Relaxed structures: Fm-3m Ni(100) on Pm-3m LaZn(100)

5 cells of Ni(100) on 2 of LaZn(100), with [031] along [011]; the film is strained by −3.7% and −3.7% in the plane and +4.0% along its normal. The learned potential PET-MAD placed the film on the substrate, for up to three pairs of terminations. DFT then relaxed up to 6 Å on each side of the interface, with the rest of the substrate held and the rest of the film rigid, and the same atoms of each slab alone.

The interface (La8Ni35Zn8), relaxed in r2SCAN+rVV10:
51
Lattice="3.7364 3.7364 0 -3.7364 3.7364 0 0 0 38.4" pbc="T T F"
La -0.001 3.726 6.883
La -0.001 7.463 6.883
Zn -1.865 5.599 8.509
Zn 1.871 5.599 8.509
La -0.001 3.735 10.462
La 3.735 3.735 10.462
Zn -1.868 1.868 12.255
Zn 1.868 1.868 12.255
La 0 0 14.123
La 0 3.736 14.123
Zn 1.496 5.485 16.149
Zn -1.502 5.73 16.149
La 0.145 0.375 17.802
La -0.154 3.37 17.801
Zn 1.332 5.391 18.99
Zn -1.343 5.828 18.99
Ni 1.861 3.742 20.677
Ni -0.382 4.477 20.709
Ni 0.367 6.743 20.709
Ni 1.062 1.473 20.754
Ni -1.077 2.275 20.755
Ni -0.393 0.746 22.51
Ni 0.378 3.002 22.51
Ni -1.876 3.742 22.498
Ni 1.112 5.234 22.5
Ni -1.128 5.986 22.5
Ni 1.114 1.501 24.3
Ni -1.13 2.248 24.299
Ni 1.86 3.742 24.311
Ni -0.381 4.49 24.3
Ni 0.366 6.731 24.3
Ni -0.381 0.753 26.106
Ni 0.366 2.995 26.106
Ni -1.876 3.742 26.106
Ni 1.113 5.237 26.106
Ni -1.129 5.984 26.106
Ni 1.113 1.5 27.91
Ni -1.129 2.248 27.91
Ni 1.86 3.742 27.91
Ni -0.381 4.49 27.91
Ni 0.366 6.731 27.91
Ni -0.381 0.753 29.715
Ni 0.366 2.995 29.715
Ni -1.876 3.742 29.715
Ni 1.113 5.237 29.715
Ni -1.129 5.984 29.715
Ni 1.113 1.5 31.519
Ni -1.129 2.248 31.519
Ni 1.86 3.742 31.519
Ni -0.381 4.49 31.519
Ni 0.366 6.731 31.519

The strained slab of Fm-3m Ni(100) alone (Ni35), relaxed in r2SCAN+rVV10:
35
Lattice="3.7364 3.7364 0 -3.7364 3.7364 0 0 0 24" pbc="T T F"
Ni 1.113 1.501 6.627
Ni -1.129 2.248 6.627
Ni 1.861 3.743 6.627
Ni -0.381 4.49 6.627
Ni 0.366 6.732 6.627
Ni -0.381 0.754 8.382
Ni 0.366 2.995 8.382
Ni -1.876 3.743 8.382
Ni 1.113 5.237 8.382
Ni -1.129 5.985 8.382
Ni 1.113 1.501 10.195
Ni -1.129 2.248 10.195
Ni 1.861 3.743 10.195
Ni -0.381 4.49 10.195
Ni 0.366 6.732 10.195
Ni -0.381 0.754 12
Ni 0.366 2.995 12
Ni -1.876 3.743 12
Ni 1.113 5.237 12
Ni -1.129 5.985 12
Ni 1.113 1.501 13.804
Ni -1.129 2.248 13.804
Ni 1.861 3.743 13.804
Ni -0.381 4.49 13.804
Ni 0.366 6.732 13.804
Ni -0.381 0.754 15.609
Ni 0.366 2.995 15.609
Ni -1.876 3.743 15.609
Ni 1.113 5.237 15.609
Ni -1.129 5.985 15.609
Ni 1.113 1.501 17.413
Ni -1.129 2.248 17.413
Ni 1.861 3.743 17.413
Ni -0.381 4.49 17.413
Ni 0.366 6.732 17.413

The interface (La8Ni35Zn8), relaxed in r2SCAN+rVV10:
51
Lattice="3.7364 3.7364 0 -3.7364 3.7364 0 0 0 40.32" pbc="T T F"
Zn -1.862 1.861 7.231
Zn -1.862 5.598 7.231
La 0.003 3.729 8.896
La 0.003 7.466 8.896
Zn -1.861 1.869 10.755
Zn -1.861 5.605 10.755
La 0 0 12.622
La 0 3.736 12.622
Zn -1.868 1.868 14.49
Zn 1.868 1.868 14.49
La 0 0.002 16.325
La -0.003 3.738 16.325
Zn 1.866 1.874 18.055
Zn 1.865 5.605 18.077
La -0.002 0.005 20.056
La -0.004 3.741 20.056
Ni -1.856 1.9 22.178
Ni 0.392 1.194 22.312
Ni 1.173 3.39 22.316
Ni -1.148 4.149 22.315
Ni -0.367 6.346 22.319
Ni 1.88 1.902 24.108
Ni -0.378 2.656 24.07
Ni -2.61 3.38 24.07
Ni 2.636 4.16 24.07
Ni 0.402 4.882 24.071
Ni 0.385 1.155 25.876
Ni -1.856 1.902 25.877
Ni 1.134 3.397 25.876
Ni -1.109 4.142 25.876
Ni -0.36 6.384 25.876
Ni 1.881 1.902 27.681
Ni -0.361 2.649 27.681
Ni -2.603 3.396 27.681
Ni 2.628 4.143 27.681
Ni 0.386 4.891 27.681
Ni 0.386 1.154 29.485
Ni -1.856 1.902 29.485
Ni 1.133 3.396 29.485
Ni -1.108 4.143 29.485
Ni -0.361 6.385 29.485
Ni 1.881 1.902 31.289
Ni -0.361 2.649 31.289
Ni -2.603 3.396 31.289
Ni 2.628 4.143 31.289
Ni 0.386 4.891 31.289
Ni 0.386 1.154 33.094
Ni -1.856 1.902 33.094
Ni 1.133 3.396 33.094
Ni -1.108 4.143 33.094
Ni -0.361 6.385 33.094
